Relaxed structures from a DFT study of these cases:
- an O vacancy with added Se near the interface of amorphous Al2O3 on amorphous InGaZnO4
- an O vacancy near the interface of amorphous Al2O3 on amorphous InGaZnO4

They can include metastable forms and reference structures, such as a clean host or a free molecule. Learned potentials proposed many of the starting structures, and made any amorphous part.

A periodic cell (Al52Ga20In20O157SeZn20, charge +2), relaxed in HSE06:
270
Lattice="11 0 0 0 11 0 0 0 25.6374" pbc="T T T"
O 7.526 9.453 0.223
O 0.214 9.898 0.205
Ga 8.276 3.723 0.29
In 2.551 3.961 0.493
Zn 6.889 0.221 0.677
Zn 3.504 0.56 0.678
O 5.655 7.195 0.659
O 8.949 5.305 1.047
In 9.361 9.066 1.028
Ga 5.663 5.309 1.052
In 10.912 6.121 1.101
In 3.539 7.501 1.086
O 1.357 7.707 1.123
O 5.808 3.227 1.164
O 3.813 5.386 1.319
O 9.074 2.671 1.607
Zn 10.989 2.898 1.617
O 0.366 0.953 1.709
O 3.057 2.207 1.669
O 3.273 9.893 1.691
Zn 1.402 9.649 1.786
O 0.902 4.518 2.159
O 5.8 0.305 2.38
O 8.741 10.577 2.447
O 9.631 7.52 2.499
Ga 5.762 2.134 2.562
O 6.371 5.594 2.841
Zn 8.419 5.794 2.886
Ga 10.306 0.308 3.038
O 4.269 7.73 3.084
Ga 2.851 2.06 3.459
Zn 8.844 2.896 3.499
O 0.351 9.734 3.453
In 4.209 9.91 3.533
O 7.124 2.14 3.818
O 1.077 6.733 3.772
O 4.598 2.718 3.904
Ga 10.72 7.965 3.915
Zn 4.985 4.722 3.951
Ga 1.347 4.896 3.959
In 7.331 10.935 4.096
O 1.561 3.036 4.245
O 9.333 4.586 4.233
Zn 2.899 7.132 4.316
In 6.016 7.374 4.253
O 2.916 0.481 4.429
O 10.06 1.462 4.45
O 5.961 9.436 4.487
O 3.212 5.185 4.596
O 7.885 6.948 4.99
Zn 1.467 10.124 5.019
O 2.945 8.902 5.114
Ga 5.862 2.51 5.453
O 6.225 4.334 5.513
O 8.69 10.071 5.451
Zn 0.189 2.9 5.601
O 10.633 8.156 5.712
In 8.305 5.07 5.927
O 6.706 0.972 5.952
O 0.9 4.906 5.955
O 5.028 6.919 6.095
In 9.705 0.536 6.423
In 2.843 4.125 6.443
Zn 3.006 0.974 6.485
In 8.651 8.257 6.518
O 4.312 2.459 6.59
Zn 0.338 6.601 6.677
O 0.683 10.745 6.665
In 3.905 8.422 6.903
O 1.665 2.418 7.005
O 9.841 2.59 7.027
Zn 5.702 5.473 7.3
O 9.434 6.378 7.335
O 4.218 10.555 7.263
O 1.78 7.801 7.563
In 6.479 10.895 7.66
O 7.524 4.454 7.774
O 7.111 8.884 7.798
Ga 0.808 9.374 7.873
O 4.095 4.579 8.059
O 8.516 0.479 8.19
In 8.185 2.61 8.535
Ga 4.537 2.755 8.517
In 0.344 2.872 8.598
O 6.19 1.92 8.652
O 10.159 9.174 8.705
Zn 8.653 5.563 8.961
O 4.252 8.489 8.994
Ga 3.964 10.425 9.138
O 6.017 6.227 9.192
O 2.046 9.893 9.239
O 3.498 1.322 9.404
O 9.632 3.853 9.586
Zn 2.393 7.867 9.553
In 6.333 8.241 9.617
O 10.974 1.183 9.72
O 1.904 3.677 9.706
O 5.788 10.447 9.783
Ga 10.036 7.975 10.131
In 9.386 10.965 10.052
Zn 1.663 0.484 10.165
Ga 4.815 5.32 10.212
O 8.433 7.048 10.246
O 0.612 7.078 10.199
O 4.703 3.482 10.363
Zn 6.234 1.317 10.57
O 8.184 1.637 10.635
O 3.286 6.431 10.63
In 1.437 5.327 10.839
Ga 3.076 2.754 10.968
O 9.822 9.373 11.388
In 9.474 3.021 11.642
O 2.141 1.364 11.764
O 3.338 9.266 11.833
O 5.476 5.939 11.937
Zn 7.598 6.276 11.932
Ga 4.283 7.514 11.946
O 5.928 8.504 11.94
O 0.21 4.156 11.991
O 5.207 1.165 12.184
O 2.814 4.099 12.33
Zn 4.981 10.281 12.339
O 8.22 4.508 12.477
O 10.107 1.274 12.79
Ga 0.92 1.069 13.095
O 8.289 7.664 13.249
Ga 9.848 8.759 13.154
Al 1.325 3.938 13.331
Zn 4.237 5.036 13.334
Ga 2.272 8.961 13.339
O 0.572 7.947 13.408
O 3.383 7.283 13.518
Ga 5.778 1.934 13.711
O 5.611 3.756 13.788
Ga 6.706 8.435 13.795
Al 7.359 4.024 13.925
O 1.353 10.526 13.919
O 7.624 2.234 13.998
O 6.227 10.186 14.062
O 1.21 2.462 14.218
O 1.592 5.304 14.353
Se 10.023 4.393 14.632
O 9.476 9.829 14.586
In 9.146 0.948 14.73
Al 0.774 6.822 14.8
O 7.317 5.447 15.022
O 3.156 9.259 15.042
O 5.738 7.601 15.232
O 4.139 5.698 15.33
O 5.161 1.393 15.389
Al 3.737 7.566 15.369
O 10.286 7.176 15.669
Al 1.905 10.345 15.695
Al 6.087 10.89 15.685
O 2.899 3.397 15.891
Al 2.528 5.135 15.945
Al 5.774 5.676 15.917
Al 8.724 6.284 15.915
Al 1.206 2.463 16.046
O 2.065 6.991 15.977
Al 9.805 8.872 16.099
O 7.736 0.224 16.232
O 0.129 4.117 16.152
O 2.084 0.956 16.303
O 10.33 1.796 16.262
O 8.181 8.048 16.317
Al 4.432 2.715 16.438
O 0.417 9.609 16.404
O 5.64 4.023 16.749
O 5.505 9.694 16.801
Al 9.594 3.34 16.936
Al 6.515 8.154 16.953
O 8.773 5.013 17.221
O 7.911 2.698 17.329
O 4.023 7.643 17.319
O 6.521 6.316 17.433
Al 7.136 4.256 17.678
O 2.374 5.175 17.745
O 2.676 10.103 17.651
Al 7.81 1.022 17.811
O 4.162 1.883 17.948
Al 4.171 9.289 17.872
O 1.34 2.542 18.031
Al 2.514 0.996 18.146
Al 0.916 9.521 18.112
Al 2.658 6.856 18.209
O 1.297 7.888 18.592
O 10.116 9.024 18.563
O 6.38 0.463 18.665
O 10.13 3.363 18.65
Al 1.112 4.276 18.653
O 6.735 8.467 18.721
O 9.278 0.722 18.756
O 0.832 0.156 18.868
Al 10.819 1.723 18.865
O 0.004 5.641 18.877
Al 7.135 6.741 19.169
Al 9.343 4.977 19.281
Al 10.623 7.352 19.279
O 7.373 4.675 19.378
O 8.869 6.759 19.355
Al 5.017 1.457 19.492
O 4.502 9.309 19.64
Al 9.423 10.213 19.683
Al 6.324 9.912 19.827
O 3.247 0.821 19.898
O 3.399 6.685 19.857
O 1.868 4.177 20.309
O 5.885 6.351 20.371
O 0.44 1.847 20.546
O 5.887 2.757 20.461
O 7.936 10.158 20.536
Al 4.771 7.715 20.715
Al 0.963 0.117 20.773
Al 6.072 4.584 20.815
O 5.49 0.313 20.899
O 2.031 9.68 20.856
O 9.703 4.663 20.994
Al 2.906 5.455 21.012
O 0.029 7.411 21.003
Al 3.713 10.418 20.97
O 10.408 10.321 21.093
O 6.143 8.75 21.441
Al 1.304 2.983 21.502
O 4.311 4.551 21.647
Al 6.523 1.626 21.822
Al 10.996 5.737 21.84
Al 1.601 8.103 21.761
O 3.566 8.163 21.997
O 1.777 6.237 22.113
O 8.187 2.311 22.246
Al 7.525 9.582 22.156
O 7.114 4.822 22.318
Al 8.783 4.149 22.414
O 2.663 2.405 22.519
O 0.975 0.371 22.573
O 0.446 3.974 22.632
O 3.817 10.877 22.777
Al 4.095 3.349 22.933
Al 10.555 10.185 22.887
O 6.937 0.081 23.014
O 9.003 9.046 22.996
O 5.551 2.365 23.14
O 9.748 5.898 23.13
Al 2.433 0.808 23.328
O 0.704 8.78 23.266
Al 4.107 7.889 23.633
Al 6.531 5.744 23.719
O 4.978 6.417 23.652
Al 5.305 10.814 23.749
Al 9.24 7.432 23.766
Al 8.641 1.682 23.856
O 9.943 0.506 24.17
O 9.276 3.501 24.179
O 7.538 7.146 24.189
O 5.33 9.105 24.23
Al 0.061 3.919 24.312
O 4.021 3.461 24.697
O 2.807 8.069 24.785
O 2.104 0.52 24.987
Al 5.677 2.63 25.024
Al 1.008 8.376 25.003
O 6.665 4.598 25.103
O 5.161 0.789 25.242
O 7.464 1.941 25.183
O 0.977 5.121 25.193
O 10.226 7.647 25.231
Al 6.513 8.201 25.187
O 0.538 2.562 25.324
Al 0.386 0.737 25.477

A periodic cell (Al52Ga20In20O157SeZn20, charge +2), relaxed in HSE06:
270
Lattice="11 0 0 0 11 0 0 0 25.6374" pbc="T T T"
O 0.216 9.877 0.188
Ga 8.253 3.701 0.272
O 7.533 9.444 0.265
In 2.557 3.95 0.496
Zn 6.809 0.195 0.649
O 5.643 7.164 0.602
Zn 3.54 0.55 0.693
O 8.946 5.293 0.992
Ga 5.656 5.291 1.052
In 10.92 6.102 1.119
In 3.554 7.522 1.091
O 1.37 7.688 1.117
In 9.374 9.07 1.071
O 5.833 3.235 1.164
O 3.806 5.39 1.327
O 9.033 2.658 1.592
Zn 10.952 2.865 1.602
O 0.36 0.926 1.679
O 3.037 2.212 1.657
Zn 1.429 9.658 1.745
O 3.3 9.836 1.657
O 5.638 0.339 2.242
O 0.856 4.468 2.208
O 9.665 7.487 2.494
Ga 5.795 2.118 2.558
O 8.784 10.485 2.624
O 6.385 5.617 2.831
Zn 8.418 5.767 2.82
Ga 10.354 0.312 3.059
O 4.37 7.773 3.084
O 0.406 9.721 3.424
Ga 2.902 2.071 3.453
Zn 8.837 2.88 3.496
In 4.345 9.972 3.465
O 1.139 6.729 3.742
O 7.128 2.039 3.839
O 4.638 2.748 3.886
Ga 10.781 7.95 3.883
Zn 5.002 4.763 3.963
Ga 1.331 4.878 3.982
O 9.251 4.604 4.198
In 6.104 7.447 4.238
Zn 2.955 7.158 4.288
In 7.588 0.002 4.4
O 2.991 0.472 4.375
O 10.073 1.536 4.362
O 1.686 3.034 4.366
O 6.112 9.537 4.47
O 3.224 5.224 4.594
Zn 1.566 10.12 4.914
O 7.957 7.052 4.989
O 3.067 8.919 5.1
Ga 5.831 2.498 5.463
O 6.216 4.315 5.516
Zn 0.149 2.651 5.579
O 10.733 8.184 5.675
O 0.83 4.866 5.911
In 8.247 5.135 5.88
O 8.872 10.264 5.874
O 6.782 1.09 6.122
O 5.169 6.907 6.099
In 2.786 4.069 6.35
Zn 2.916 0.912 6.522
O 4.242 2.399 6.555
Zn 0.362 6.576 6.6
In 8.741 8.306 6.556
O 1.016 10.77 6.666
In 4.091 8.46 6.841
O 1.587 2.443 7.063
O 9.774 2.438 7.138
In 9.942 0.304 7.292
O 9.451 6.396 7.264
O 4.282 10.58 7.322
Zn 5.647 5.431 7.351
O 1.944 7.668 7.484
O 7.01 8.915 7.701
Ga 1.058 9.254 7.701
O 7.483 4.538 7.773
In 6.499 10.951 7.781
O 4.014 4.54 8.007
O 10.312 9.201 8.322
In 8.101 2.672 8.529
Ga 4.422 2.754 8.473
In 0.276 3.011 8.588
O 8.378 0.456 8.722
O 6.095 1.981 8.707
Zn 8.608 5.711 8.894
O 4.266 8.458 8.945
O 2.083 9.835 9.244
Ga 3.939 10.409 9.172
O 10.871 1.083 9.395
O 3.396 1.359 9.381
O 5.977 6.196 9.378
O 9.623 4.057 9.514
Zn 2.475 7.771 9.474
In 6.288 8.259 9.51
O 1.729 3.784 9.821
O 8.474 7.416 9.919
Ga 10.129 8.271 9.911
Zn 1.569 0.501 9.987
O 5.68 10.434 9.966
O 0.603 7.202 10.118
O 4.582 3.477 10.427
Ga 4.814 5.296 10.429
Zn 6.081 1.564 10.623
In 9.352 0.471 10.725
O 3.276 6.434 10.724
O 8.024 2.115 10.76
In 1.337 5.474 10.932
Ga 2.917 2.789 10.956
O 9.894 9.484 11.317
In 9.137 3.726 11.549
O 1.942 1.379 11.642
Zn 7.785 7.03 11.669
O 7.655 5.154 11.782
O 3.432 9.233 11.927
O 5.988 8.266 12.018
Ga 4.229 7.465 12.107
O 5.139 1.161 12.221
O 10.926 4.572 12.164
Zn 5.114 10.243 12.217
O 5.189 5.765 12.299
O 2.55 4.071 12.374
O 10.087 0.885 12.7
Ga 0.885 1.036 13.078
Ga 9.953 8.91 13.111
Al 6.618 4.941 13.184
O 8.362 7.912 13.25
Al 1.06 3.977 13.357
O 0.573 8.003 13.428
Ga 2.298 8.989 13.396
Zn 3.817 4.897 13.592
O 3.202 7.242 13.602
Ga 5.739 1.943 13.727
O 5.471 3.722 13.719
O 7.623 1.726 13.82
Ga 6.702 8.422 13.932
Se 8.479 3.329 14.031
O 1.419 10.566 13.962
O 6.207 10.172 14.072
O 0.931 2.486 14.195
O 1.291 5.279 14.426
O 7.113 5.816 14.699
O 9.591 9.792 14.656
Al 0.676 6.87 14.827
In 9.267 0.78 14.852
O 3.117 9.223 15.125
O 5.577 7.662 15.291
O 5.192 1.42 15.417
O 3.99 5.675 15.418
Al 3.599 7.518 15.45
O 10.095 7.086 15.574
Al 6.094 10.901 15.693
O 2.901 3.376 15.804
Al 1.906 10.339 15.751
Al 5.68 5.713 15.881
Al 8.425 6.429 15.889
O 1.923 6.949 16.05
Al 1.228 2.465 16.068
Al 2.226 5.053 16.073
O 10.402 1.839 16.243
O 8.068 8.204 16.232
Al 9.798 8.819 16.157
O 7.753 0.166 16.265
O 2.102 0.959 16.309
Al 4.43 2.741 16.441
O 0.432 9.535 16.428
O 0.501 4.108 16.563
O 5.684 4.048 16.658
O 8.735 4.917 16.758
O 5.451 9.75 16.834
Al 9.758 3.415 16.858
Al 6.425 8.212 16.952
O 7.999 2.635 17.267
O 6.67 6.344 17.268
O 3.993 7.634 17.363
Al 7.225 4.164 17.529
O 2.645 10.105 17.678
Al 7.829 1.004 17.828
O 2.495 5.144 17.849
Al 4.135 9.293 17.901
O 4.178 1.913 17.955
Al 0.917 9.483 18.149
Al 2.528 0.991 18.187
O 1.377 2.422 18.173
Al 2.679 6.82 18.296
Al 1.067 4.233 18.501
O 10.085 8.961 18.513
O 10.087 3.347 18.642
O 1.306 7.858 18.641
O 6.392 0.446 18.669
O 6.705 8.415 18.706
O 9.289 0.686 18.762
O 10.974 5.608 18.842
O 0.779 0.087 18.927
Al 10.813 1.705 18.913
Al 7.15 6.681 19.101
O 7.438 4.66 19.221
O 8.876 6.704 19.301
Al 10.627 7.299 19.276
Al 9.366 4.92 19.367
Al 5.033 1.429 19.491
O 4.508 9.279 19.651
Al 9.44 10.17 19.671
Al 6.323 9.881 19.828
O 3.289 0.765 19.888
O 3.414 6.68 19.925
O 1.789 4.184 20.289
O 5.897 6.288 20.294
O 5.926 2.741 20.431
O 7.945 10.094 20.511
O 0.383 1.802 20.611
Al 4.799 7.669 20.743
Al 0.921 0.072 20.808
Al 6.049 4.546 20.796
O 2.005 9.649 20.85
O 5.519 0.288 20.906
O 9.709 4.624 21.046
Al 2.875 5.405 21.002
O 0.024 7.354 21.002
Al 3.696 10.349 20.986
O 10.384 10.252 21.114
O 6.169 8.695 21.437
Al 1.284 2.978 21.483
O 4.295 4.499 21.608
Al 6.535 1.607 21.809
Al 1.599 8.076 21.764
Al 0.023 5.704 21.882
O 3.586 8.226 21.99
O 1.804 6.233 22.134
Al 7.54 9.549 22.147
O 8.186 2.289 22.241
O 7.111 4.812 22.283
Al 8.764 4.113 22.442
O 2.645 2.372 22.495
O 0.968 0.302 22.605
O 0.483 3.975 22.655
O 3.814 10.867 22.766
Al 4.076 3.316 22.915
Al 10.54 10.135 22.913
O 6.961 0.059 23.006
O 8.996 9.01 23.017
O 5.55 2.357 23.108
O 9.766 5.871 23.164
Al 2.428 0.786 23.332
O 0.689 8.723 23.268
O 4.978 6.42 23.534
Al 4.115 7.896 23.623
Al 6.519 5.737 23.69
Al 5.31 10.809 23.717
Al 9.246 7.402 23.795
Al 8.627 1.64 23.851
O 9.929 0.473 24.171
O 9.269 3.472 24.168
O 7.535 7.124 24.188
O 5.352 9.103 24.225
Al 0.051 3.91 24.323
O 4.016 3.457 24.678
O 2.815 8.054 24.774
O 2.119 0.518 24.998
Al 5.677 2.639 25.001
Al 1.011 8.341 25.006
O 6.639 4.574 25.059
O 5.145 0.8 25.186
O 7.447 1.925 25.165
O 0.978 5.096 25.22
Al 6.535 8.2 25.186
O 0.518 2.542 25.315
O 10.221 7.632 25.259
Al 0.391 0.719 25.461

A periodic cell (Al52Ga20In20O157SeZn20, charge +1, net moment 1 μB), relaxed in HSE06:
270
Lattice="11 0 0 0 11 0 0 0 25.6374" pbc="T T T"
O 7.54 9.448 0.238
O 0.239 9.896 0.21
Ga 8.294 3.715 0.288
In 2.564 3.954 0.486
Zn 6.897 0.216 0.681
Zn 3.525 0.562 0.685
O 5.678 7.191 0.672
In 9.38 9.069 1.032
Ga 5.676 5.303 1.058
O 8.959 5.298 1.054
In 10.922 6.12 1.113
In 3.559 7.497 1.093
O 1.374 7.703 1.134
O 5.811 3.225 1.169
O 3.824 5.381 1.317
O 9.083 2.668 1.619
Zn 10.997 2.896 1.618
O 0.375 0.951 1.713
O 3.062 2.209 1.675
O 3.289 9.894 1.699
Zn 1.418 9.647 1.792
O 0.903 4.513 2.172
O 5.809 0.304 2.385
O 9.634 7.517 2.505
O 8.755 10.572 2.462
Ga 5.776 2.132 2.568
O 6.379 5.589 2.85
Zn 8.424 5.788 2.891
Ga 10.319 0.31 3.046
O 4.283 7.726 3.092
Ga 2.857 2.058 3.466
Zn 8.85 2.895 3.51
O 0.359 9.73 3.456
In 4.22 9.911 3.544
O 7.134 2.132 3.827
O 1.083 6.735 3.769
O 4.606 2.713 3.907
Ga 10.722 7.962 3.921
Zn 4.994 4.718 3.963
Ga 1.352 4.897 3.965
In 7.344 10.934 4.112
O 9.328 4.586 4.247
O 1.576 3.037 4.264
Zn 2.904 7.129 4.316
In 6.022 7.371 4.274
O 2.917 0.476 4.429
O 10.07 1.461 4.46
O 5.974 9.433 4.489
O 3.217 5.185 4.595
O 7.89 6.953 5.013
Zn 1.473 10.114 5.023
O 2.953 8.896 5.115
Ga 5.847 2.502 5.469
O 6.225 4.322 5.522
O 8.699 10.08 5.477
Zn 0.179 2.909 5.606
O 10.633 8.152 5.714
O 0.896 4.913 5.949
In 8.298 5.071 5.944
O 6.688 0.963 5.958
O 5.031 6.913 6.113
In 2.834 4.114 6.437
In 9.716 0.544 6.453
Zn 2.977 0.969 6.508
In 8.661 8.263 6.549
O 4.293 2.445 6.593
Zn 0.338 6.604 6.691
O 0.699 10.745 6.667
In 3.9 8.416 6.915
O 1.64 2.424 7.012
O 9.817 2.606 7.026
Zn 5.689 5.474 7.341
O 4.202 10.548 7.263
O 9.439 6.372 7.35
O 1.779 7.808 7.567
In 6.472 10.894 7.673
O 7.505 4.475 7.791
O 7.094 8.877 7.802
Ga 0.807 9.383 7.89
O 4.075 4.569 8.045
O 8.501 0.487 8.204
In 8.162 2.62 8.549
Ga 4.507 2.758 8.532
In 0.322 2.887 8.614
O 6.168 1.933 8.664
O 10.142 9.168 8.678
Zn 8.648 5.567 8.985
O 4.245 8.494 9.001
Ga 3.956 10.428 9.141
O 5.985 6.223 9.24
O 2.038 9.887 9.259
O 3.481 1.313 9.393
O 10.982 1.137 9.636
O 9.609 3.851 9.589
Zn 2.386 7.871 9.565
In 6.317 8.245 9.634
O 1.89 3.691 9.706
O 5.785 10.452 9.777
Ga 10.017 7.992 10.125
In 9.373 10.992 10.08
Zn 1.665 0.495 10.174
O 0.587 7.085 10.187
O 8.405 7.082 10.233
Ga 4.805 5.326 10.293
O 4.664 3.487 10.38
Zn 6.212 1.319 10.585
O 8.164 1.646 10.64
O 3.262 6.447 10.644
In 1.423 5.344 10.851
Ga 3.036 2.791 11.004
O 9.809 9.386 11.383
In 9.403 3.057 11.685
O 2.121 1.383 11.769
Zn 7.533 6.339 11.926
O 3.324 9.273 11.869
O 0.175 4.154 11.952
O 5.416 5.951 11.999
Ga 4.252 7.519 11.992
O 5.909 8.501 11.96
O 5.182 1.159 12.193
O 2.752 4.136 12.346
O 7.993 4.501 12.304
Zn 4.967 10.279 12.393
O 10.105 1.297 12.774
Ga 0.916 1.107 13.126
Ga 9.829 8.786 13.162
Al 1.234 3.974 13.347
O 8.267 7.688 13.251
Zn 4.145 5.041 13.439
O 0.547 7.968 13.415
Ga 2.242 8.969 13.367
O 3.33 7.277 13.548
Ga 5.755 1.947 13.715
O 5.557 3.761 13.809
Ga 6.682 8.431 13.843
O 7.601 2.251 13.931
Al 7.315 4.064 13.887
O 1.348 10.555 13.931
O 6.218 10.188 14.088
O 1.206 2.505 14.238
Se 9.805 4.436 14.442
O 1.53 5.324 14.36
O 9.473 9.882 14.575
In 9.152 1.032 14.736
Al 0.739 6.832 14.816
O 7.234 5.492 15.003
O 3.107 9.243 15.074
O 5.682 7.615 15.253
O 5.189 1.4 15.405
O 4.065 5.695 15.395
Al 3.67 7.54 15.413
O 10.237 7.213 15.636
Al 1.884 10.364 15.71
Al 6.117 10.909 15.708
O 2.957 3.386 15.901
Al 8.68 6.317 15.859
Al 2.378 5.083 16.038
Al 5.716 5.675 15.954
O 1.997 6.979 16.031
Al 1.276 2.501 16.088
Al 9.777 8.909 16.081
O 7.771 0.26 16.233
O 10.398 1.911 16.198
O 2.105 0.962 16.316
O 8.138 8.095 16.273
O 0.392 9.633 16.422
Al 4.471 2.722 16.46
O 0.54 4.174 16.55
O 5.68 4.022 16.772
O 5.511 9.726 16.827
Al 9.764 3.482 16.876
Al 6.488 8.163 16.958
O 8.818 5.079 17.184
O 8.02 2.743 17.273
O 4.018 7.673 17.335
O 6.526 6.336 17.435
Al 7.211 4.262 17.642
O 2.668 10.115 17.678
Al 7.868 1.087 17.804
O 2.525 5.189 17.841
Al 4.169 9.316 17.885
O 4.204 1.862 17.955
Al 0.908 9.524 18.129
Al 2.541 0.993 18.177
O 1.41 2.458 18.152
Al 2.683 6.873 18.254
Al 1.091 4.287 18.488
O 1.318 7.909 18.632
O 10.114 9.021 18.582
O 6.444 0.502 18.672
O 10.161 3.385 18.653
O 6.753 8.476 18.724
O 9.317 0.747 18.759
O 0.82 0.125 18.931
Al 10.857 1.748 18.911
O 0.021 5.673 18.883
Al 7.157 6.745 19.163
Al 9.38 4.988 19.297
Al 10.634 7.362 19.299
O 7.405 4.676 19.356
O 8.881 6.764 19.393
Al 5.054 1.459 19.496
O 4.533 9.326 19.65
Al 9.457 10.238 19.688
Al 6.36 9.928 19.819
O 3.288 0.815 19.917
O 3.429 6.732 19.901
O 1.837 4.206 20.28
O 5.915 6.356 20.376
O 5.915 2.764 20.469
O 7.965 10.17 20.54
O 0.422 1.83 20.612
Al 4.803 7.724 20.731
Al 0.964 0.104 20.807
Al 6.098 4.589 20.799
O 5.533 0.318 20.908
O 2.053 9.683 20.891
O 9.724 4.66 21.009
Al 2.909 5.444 20.977
O 0.048 7.411 21.026
Al 3.735 10.412 20.985
O 10.412 10.306 21.127
Al 1.321 3.011 21.47
O 6.176 8.754 21.455
O 4.324 4.551 21.632
Al 6.546 1.634 21.82
Al 0.034 5.729 21.839
Al 1.629 8.096 21.768
O 3.605 8.197 22.017
O 1.816 6.241 22.118
Al 7.558 9.59 22.155
O 8.206 2.312 22.252
O 7.134 4.821 22.318
Al 8.803 4.145 22.418
O 2.672 2.406 22.506
O 0.99 0.339 22.616
O 0.48 3.982 22.64
O 3.846 10.895 22.79
Al 4.107 3.348 22.916
Al 10.572 10.166 22.911
O 6.976 0.087 23.034
O 9.017 9.039 23.021
O 5.569 2.367 23.142
O 9.785 5.888 23.147
Al 2.452 0.817 23.331
O 0.718 8.755 23.284
Al 4.131 7.896 23.645
Al 6.551 5.738 23.719
O 5.003 6.424 23.669
Al 9.266 7.421 23.773
Al 5.333 10.819 23.753
Al 8.645 1.665 23.858
O 9.95 0.499 24.193
O 9.292 3.495 24.185
O 7.564 7.131 24.204
O 5.354 9.111 24.247
Al 0.075 3.928 24.311
O 4.031 3.46 24.687
O 2.831 8.07 24.802
O 2.128 0.538 24.997
Al 5.69 2.636 25.021
Al 1.03 8.366 25.014
O 6.676 4.589 25.105
O 5.181 0.793 25.249
O 7.478 1.943 25.192
O 0.99 5.124 25.206
O 10.24 7.643 25.249
Al 6.536 8.193 25.192
O 0.552 2.57 25.33
Al 0.404 0.74 25.476
